Relaxed structures from a DFT study of interstitial H in amorphous In-Ga oxide (In:Ga = 2:1)

They can include metastable forms and reference structures, such as a clean host or a free molecule. Learned potentials proposed many of the starting structures, and made any amorphous part.

A periodic cell (Ga24HIn48O108, charge -1), relaxed in HSE06:
181
Lattice="13.2524 0 0 0 13.2524 0 0 0 13.2524" pbc="T T T"
O 9.823 6.703 0.119
O 13.111 0.893 0.207
O 6.659 10.976 0.181
O 10.466 2.234 0.59
Ga 12.238 2.655 0.65
O 11.94 4.586 0.607
Ga 0.487 5.227 0.611
O 1.859 4.012 0.745
Ga 4.021 7.526 0.711
O 11.728 11.313 0.692
In 4.056 0.269 0.807
Ga 10.11 4.935 0.754
O 4.83 9.208 0.823
O 9.378 9.552 0.872
O 1.142 10.123 0.882
O 3.223 11.683 1.028
O 7.38 6.821 1.274
O 8.44 12.795 1.251
Ga 12.429 12.859 1.299
O 2.706 1.703 1.464
In 3.755 3.917 1.548
O 4.55 5.928 1.455
In 9.189 7.757 1.911
In 0.923 8.27 1.914
In 9.875 11.303 1.869
O 7.551 2.511 1.957
In 9.35 1.232 2.12
O 0.785 6.208 2.107
Ga 1.74 11.368 2.083
In 6.574 11.425 2.208
O 2.997 8.2 2.261
O 12.921 2.553 2.378
Ga 6.017 6.497 2.45
O 5.383 13.195 2.374
O 9.629 5.285 2.469
O 11.077 13.207 2.519
O 11.259 7.74 2.596
O 0.546 12.72 2.593
In 1.393 1.544 3.119
O 4.648 3.069 3.186
O 8.226 10.743 3.223
In 6.201 1.609 3.438
Ga 4.172 9.131 3.382
O 5.688 7.954 3.503
In 8.241 4.204 3.56
O 0.308 9.392 3.59
O 5.225 10.646 3.604
O 2.62 10.868 3.568
O 10.061 2.641 3.714
O 6.37 5.169 3.658
Ga 11.76 9.111 3.712
O 10.946 10.758 3.711
Ga 11.879 2.954 3.878
O 8.836 7.612 3.944
In 1.094 5.154 3.975
O 8.767 0.314 4.109
In 10.704 6.244 4.145
O 12.245 4.721 4.236
In 4.081 12.331 4.218
O 3.328 5.528 4.321
O 2.728 0.665 4.421
Ga 4.826 4.45 4.447
In 12.044 12.555 4.356
O 1.601 3.186 4.488
O 12.514 1.4 4.81
O 7.453 2.698 4.781
O 5.715 0.186 4.868
In 9.006 11.583 4.922
In 7.195 8.2 4.964
Ga 9.032 1.823 5.124
O 0.935 6.883 5.087
O 9.355 4.995 5.191
O 11.457 8.081 5.248
O 3.489 8.831 5.18
In 1.569 10.217 5.236
O 0.129 11.687 5.7
In 3 2.212 5.819
In 2.871 6.911 5.833
O 4.667 3.455 5.947
O 10.69 12.249 6.04
O 3.182 11.531 6.117
O 6.932 6.476 6.241
O 8.872 9.819 6.213
O 6.336 9.375 6.378
Ga 8.627 5.818 6.632
Ga 10.299 8.79 6.617
In 13.071 7.698 6.663
O 8.095 12.314 6.733
In 6.171 0.158 6.803
In 12.829 1.561 6.838
O 9.806 1.785 6.781
In 4.417 9.944 6.77
O 1.391 9.007 6.98
O 9.791 7.141 7.07
O 4.195 1.047 7.228
Ga 9.856 0 7.429
O 1.571 1.473 7.401
O 1.642 5.666 7.433
O 4.154 6.535 7.411
Ga 7.426 10.606 7.359
O 12.229 3.43 7.459
O 11.827 9.347 7.54
In 12.443 11.55 7.571
O 5.669 11.588 7.617
In 2.769 12.813 7.707
O 6.933 1.722 7.817
In 5.259 2.965 7.937
O 12.241 6.304 7.912
Ga 5.976 6.563 7.876
O 11.766 0.296 8.017
Ga 0.071 4.864 7.974
O 9.259 4.869 8.17
O 3.308 3.648 8.386
H 7.792 6.976 8.356
In 10.351 3.08 8.458
O 6.176 4.792 8.479
Ga 3.091 5.507 8.595
O 1.137 11.63 8.587
O 3.775 9.954 8.707
In 1.731 9.583 9.045
O 9.15 0.057 9.123
In 10.451 6.423 9.061
O 7.349 10.195 9.138
O 11.172 11.15 9.193
O 5.8 7.701 9.343
In 1.853 2.567 9.365
O 9.959 8.391 9.462
O 0.628 4.241 9.614
Ga 11.452 9.403 9.591
In 5.365 11.055 9.675
O 3.515 12.719 9.684
In 7.461 1.162 9.771
O 8.732 2.842 9.827
In 7.732 4.662 9.79
O 2.336 7.724 9.788
In 7.824 8.262 9.752
O 5.554 2.365 10.096
O 13.156 8.979 10.143
O 0.81 1.061 10.31
O 3.764 5.643 10.317
O 11.111 3.711 10.386
In 10.446 12.457 10.523
O 6.275 12.78 10.56
O 11.767 6.259 10.712
O 8.544 6.356 10.672
In 4.261 7.709 10.699
In 1.627 12.397 10.681
In 4.497 0.806 11.014
Ga 12.677 4.515 11.03
O 3.02 2.693 11.12
O 10.97 1.022 11.236
In 4.649 4.033 11.182
In 1.055 7.498 11.368
O 4.817 9.896 11.387
O 1.765 10.449 11.405
O 12.822 12.218 11.43
Ga 12.722 0.913 11.57
O 6.642 4.527 11.628
O 10.952 9.5 11.682
In 9.8 2.66 11.755
O 9.078 11.667 11.836
O 7.792 8.859 11.852
O 8.033 1.463 11.98
O 0.606 5.616 12.088
O 2.798 0.286 12.25
O 13.123 2.913 12.168
In 11.28 7.502 12.244
Ga 9.222 9.93 12.337
O 5.598 7.382 12.372
In 7.508 6.305 12.501
In 12.939 10.346 12.456
O 2.832 7.916 12.58
In 7.387 12.748 12.565
Ga 6.107 9.311 12.68
In 1.87 2.204 12.788
O 5.647 0.783 12.869
In 3.172 10.108 12.905
O 8.813 4.179 12.954
O 13.089 8.188 13.026
In 6.895 2.815 13.16
O 4.874 3.366 13.201

A periodic cell (Ga24HIn48O108, charge -1), relaxed in r2SCAN:
181
Lattice="13.2524 0 0 0 13.2524 0 0 0 13.2524" pbc="T T T"
O 9.872 6.794 0.016
O 6.702 10.945 0.102
O 13.075 0.911 0.21
O 4.714 3.397 0.186
O 10.46 2.222 0.572
O 11.976 4.61 0.557
Ga 0.56 5.233 0.64
Ga 12.233 2.68 0.675
Ga 10.188 5.047 0.683
O 11.771 11.326 0.695
Ga 3.875 7.579 0.757
O 4.869 9.164 0.763
O 1.14 10.184 0.846
In 4.042 0.317 0.855
O 9.337 9.628 0.867
O 1.84 3.957 0.974
O 3.304 11.66 1.045
O 7.438 6.949 1.172
O 4.658 6.027 1.285
O 8.404 12.728 1.34
Ga 12.444 12.875 1.308
O 2.49 1.476 1.491
In 9.255 7.792 1.858
In 0.745 8.331 1.863
In 9.955 11.306 1.862
O 7.593 2.539 1.953
In 3.764 4.128 1.967
In 9.361 1.234 2.094
O 0.6 6.289 2.096
Ga 1.782 11.391 2.063
In 6.586 11.387 2.12
O 2.885 8.241 2.242
Ga 6.08 6.59 2.327
O 12.844 2.528 2.418
O 9.684 5.347 2.415
O 5.419 13.116 2.361
O 11.058 13.198 2.533
O 11.302 7.8 2.615
O 0.504 12.656 2.652
In 1.308 1.476 3.204
O 4.562 2.68 3.306
Ga 4.088 9.188 3.333
In 6.296 1.529 3.382
O 5.638 7.983 3.432
O 8.106 10.62 3.356
In 8.3 4.222 3.507
O 6.442 5.194 3.495
O 2.66 10.806 3.537
O 3.08 5.245 3.624
O 5.309 10.582 3.613
O 10.011 2.669 3.75
O 0.254 9.39 3.664
O 10.899 10.747 3.744
Ga 11.844 2.923 3.932
In 1.025 5.079 3.882
O 8.776 7.685 3.875
Ga 11.717 9.09 3.862
O 8.661 0.354 4.068
In 10.745 6.245 4.093
In 4.132 12.28 4.213
O 12.22 4.689 4.274
O 2.714 0.532 4.434
In 12.108 12.517 4.352
In 7.256 8.917 4.475
O 1.593 3.08 4.583
O 12.497 1.369 4.825
O 7.434 2.756 4.819
O 5.75 0.175 4.878
In 9.059 11.654 4.917
Ga 8.992 1.817 5.147
Ga 5.475 5.446 5.087
O 1.128 6.79 5.12
O 3.46 8.832 5.139
In 3.518 2.367 5.156
O 9.338 5.139 5.195
In 1.586 10.161 5.249
In 3.214 6.709 5.353
O 11.385 7.937 5.352
H 6.096 3.22 5.605
O 0.179 11.693 5.727
O 5.239 3.661 5.905
O 10.726 12.298 6.012
O 3.241 11.483 6.134
O 8.954 9.867 6.16
O 6.78 6.197 6.333
O 6.387 9.395 6.277
Ga 8.593 5.868 6.674
Ga 10.221 8.646 6.699
O 8.113 12.342 6.73
In 6.18 0.18 6.827
O 9.739 1.741 6.794
In 13.248 7.498 6.78
In 4.435 9.843 6.785
In 12.89 1.497 6.862
O 4.187 1.272 6.975
O 1.249 9.135 7.054
Ga 7.468 10.595 7.302
O 12.134 3.332 7.451
O 3.932 6.691 7.486
O 9.137 7.422 7.545
In 2.76 12.96 7.539
Ga 9.886 13.213 7.459
O 1.521 1.401 7.603
O 11.766 9.153 7.614
In 12.489 11.495 7.588
O 5.689 11.579 7.61
O 1.278 5.879 7.663
O 11.869 6.166 7.775
O 6.838 1.759 7.899
Ga 5.709 6.433 7.864
Ga 13.088 4.816 8.044
O 11.765 0.246 8.054
In 5.059 2.95 8.089
O 9.133 4.819 8.14
O 3.171 3.873 8.318
In 10.284 3.042 8.435
O 6.02 4.754 8.564
O 1.183 11.653 8.579
Ga 2.832 5.753 8.701
O 3.9 9.753 8.78
O 9.162 0.036 9.147
In 1.771 9.616 9.075
O 7.457 10.184 9.08
O 11.074 11.088 9.099
O 6.081 7.627 9.176
In 1.852 2.627 9.342
In 10.454 6.125 9.357
Ga 11.5 9.364 9.535
O 3.584 12.807 9.535
O 0.505 4.184 9.635
In 5.397 11.093 9.648
O 2.312 7.667 9.737
In 8.02 8.28 9.685
In 7.475 1.124 9.799
In 7.583 4.515 9.802
O 8.736 2.805 9.853
O 10.183 8.145 9.933
O 5.532 2.439 10.191
O 13.192 9.088 10.222
O 10.992 4.06 10.349
O 3.816 5.742 10.333
O 0.862 1.135 10.397
O 8.477 6.272 10.486
In 4.373 7.809 10.534
In 10.589 12.495 10.503
In 1.666 12.488 10.582
O 6.278 12.789 10.602
O 12.116 6.367 10.786
In 4.494 0.837 11.022
O 11.012 1.207 11.047
O 2.987 2.783 11.149
Ga 12.731 4.55 11.135
O 4.879 9.91 11.338
O 1.833 10.56 11.344
O 12.741 12.29 11.341
In 4.536 4.163 11.404
In 1.036 7.43 11.368
Ga 12.726 0.995 11.574
O 6.597 4.487 11.732
O 10.999 9.758 11.714
In 9.784 2.721 11.778
O 7.921 8.931 11.768
O 9.148 11.836 11.864
O 8.027 1.515 12.04
O 0.879 5.5 12.125
O 5.784 7.428 12.113
In 11.234 7.712 12.082
O 2.859 0.284 12.226
O 13.087 2.939 12.183
Ga 9.246 10.08 12.326
In 7.583 6.296 12.439
In 12.996 10.408 12.379
O 2.854 7.982 12.51
Ga 6.179 9.252 12.612
In 7.399 12.786 12.582
In 3.225 10.149 12.849
O 5.661 0.836 12.92
In 1.919 2.277 12.875
O 8.869 4.3 12.914
O 13.08 8.222 13.001
In 6.753 2.8 13.203

A periodic cell (Ga24HIn48O108, charge -1), relaxed in HSE06:
181
Lattice="13.2524 0 0 0 13.2524 0 0 0 13.2524" pbc="T T T"
O 9.908 6.808 0.03
O 6.679 10.973 0.112
O 13.061 0.908 0.221
O 4.735 3.418 0.18
O 10.449 2.214 0.576
O 11.975 4.601 0.58
Ga 0.551 5.235 0.625
Ga 12.218 2.676 0.679
Ga 10.193 5.057 0.681
O 4.871 9.177 0.738
O 11.755 11.348 0.708
In 4.034 0.298 0.835
Ga 3.893 7.593 0.797
O 1.848 3.972 0.919
O 9.325 9.646 0.884
O 1.107 10.178 0.89
O 3.273 11.656 1.03
O 7.467 6.916 1.165
O 4.687 6.048 1.302
O 8.421 12.728 1.336
Ga 12.435 12.886 1.332
O 2.499 1.484 1.455
In 9.264 7.799 1.845
O 7.589 2.526 1.936
In 3.756 4.151 1.938
In 0.777 8.328 1.881
In 9.959 11.313 1.877
In 9.357 1.233 2.099
O 0.598 6.298 2.078
Ga 1.773 11.391 2.074
In 6.594 11.427 2.122
Ga 6.113 6.601 2.339
O 2.905 8.265 2.265
O 5.418 13.144 2.342
O 12.845 2.512 2.419
O 9.691 5.33 2.417
O 11.289 7.799 2.626
O 11.056 13.202 2.555
O 0.506 12.669 2.656
In 1.329 1.497 3.164
O 4.563 2.723 3.295
In 6.276 1.563 3.361
O 5.67 8.031 3.397
Ga 4.1 9.211 3.352
O 8.092 10.653 3.37
In 8.315 4.228 3.515
O 6.48 5.222 3.518
O 3.042 5.265 3.554
O 5.288 10.629 3.585
O 2.645 10.822 3.552
O 0.264 9.343 3.69
O 10.911 10.747 3.741
O 10.019 2.669 3.752
O 8.766 7.704 3.847
Ga 11.852 2.919 3.93
In 1.027 5.085 3.88
Ga 11.72 9.085 3.866
O 8.672 0.355 4.068
In 10.755 6.243 4.078
O 12.23 4.689 4.25
In 4.122 12.302 4.201
O 2.728 0.556 4.377
In 12.101 12.536 4.368
In 7.274 8.938 4.455
O 1.612 3.078 4.559
O 7.445 2.757 4.796
O 5.725 0.219 4.857
O 12.486 1.381 4.852
In 9.062 11.662 4.919
Ga 8.997 1.817 5.139
In 3.528 2.366 5.129
Ga 5.491 5.449 5.1
O 3.47 8.846 5.146
O 9.347 5.159 5.185
O 1.169 6.726 5.188
In 3.258 6.707 5.323
O 11.387 7.927 5.345
In 1.581 10.168 5.253
H 6.097 3.218 5.602
O 0.152 11.673 5.728
O 5.248 3.653 5.903
O 10.711 12.321 5.999
O 3.232 11.521 6.124
O 6.388 9.448 6.228
O 8.967 9.875 6.162
O 6.787 6.17 6.367
Ga 8.602 5.868 6.668
Ga 10.231 8.645 6.688
O 8.104 12.345 6.713
In 6.172 0.179 6.793
O 9.714 1.757 6.803
In 0.014 7.486 6.799
In 4.447 9.896 6.752
In 12.886 1.521 6.874
O 4.165 1.28 6.952
O 1.244 9.133 7.043
Ga 7.473 10.604 7.284
O 12.124 3.345 7.453
O 3.939 6.634 7.497
O 9.157 7.412 7.522
Ga 9.89 13.231 7.451
O 1.492 1.37 7.648
O 11.767 9.157 7.6
In 12.508 11.508 7.603
O 5.693 11.602 7.601
In 2.766 12.965 7.559
O 1.258 5.908 7.785
O 11.868 6.171 7.775
O 6.803 1.724 7.907
Ga 5.708 6.401 7.886
O 11.767 0.246 8.031
In 5.051 2.929 8.088
O 9.135 4.829 8.148
Ga 13.071 4.822 8.085
O 3.16 3.828 8.339
In 10.278 3.061 8.439
O 6.015 4.723 8.593
O 1.187 11.636 8.594
Ga 2.862 5.696 8.7
O 3.893 9.818 8.72
O 9.165 0.012 9.138
In 1.789 9.604 9.052
O 7.424 10.165 9.051
O 11.131 11.085 9.123
O 6.079 7.608 9.186
In 10.42 6.167 9.328
In 1.832 2.602 9.37
Ga 11.522 9.343 9.515
O 3.561 12.816 9.539
O 0.465 4.125 9.649
In 5.406 11.076 9.628
In 7.997 8.294 9.721
In 7.476 1.102 9.783
O 8.714 2.788 9.835
In 7.594 4.51 9.807
O 2.39 7.736 9.804
O 10.155 8.181 9.905
O 5.503 2.412 10.186
O 13.21 9.016 10.174
O 10.971 3.992 10.347
O 3.802 5.713 10.352
O 0.866 1.117 10.45
O 8.459 6.279 10.489
In 10.582 12.479 10.501
In 4.405 7.764 10.566
In 1.659 12.469 10.596
O 6.279 12.775 10.588
O 12.005 6.314 10.771
In 4.5 0.807 11.016
O 10.996 1.168 11.082
Ga 12.689 4.534 11.131
O 2.972 2.784 11.156
O 4.876 9.897 11.318
In 4.545 4.124 11.386
In 1.089 7.47 11.39
O 1.803 10.559 11.39
O 12.738 12.271 11.361
Ga 12.71 0.969 11.597
O 6.603 4.458 11.724
O 11.017 9.726 11.739
In 9.775 2.704 11.771
O 7.918 8.979 11.766
O 9.152 11.822 11.858
O 8.016 1.507 12.031
O 0.801 5.55 12.106
O 5.824 7.433 12.111
In 11.273 7.694 12.084
O 2.876 0.276 12.216
O 13.073 2.937 12.198
Ga 9.273 10.075 12.339
In 7.578 6.253 12.445
In 12.985 10.416 12.423
O 2.859 7.978 12.566
Ga 6.183 9.273 12.603
In 7.408 12.777 12.572
In 3.23 10.139 12.845
O 5.657 0.82 12.909
In 1.904 2.272 12.856
O 8.896 4.311 12.89
O 13.1 8.237 12.985
In 6.736 2.767 13.197
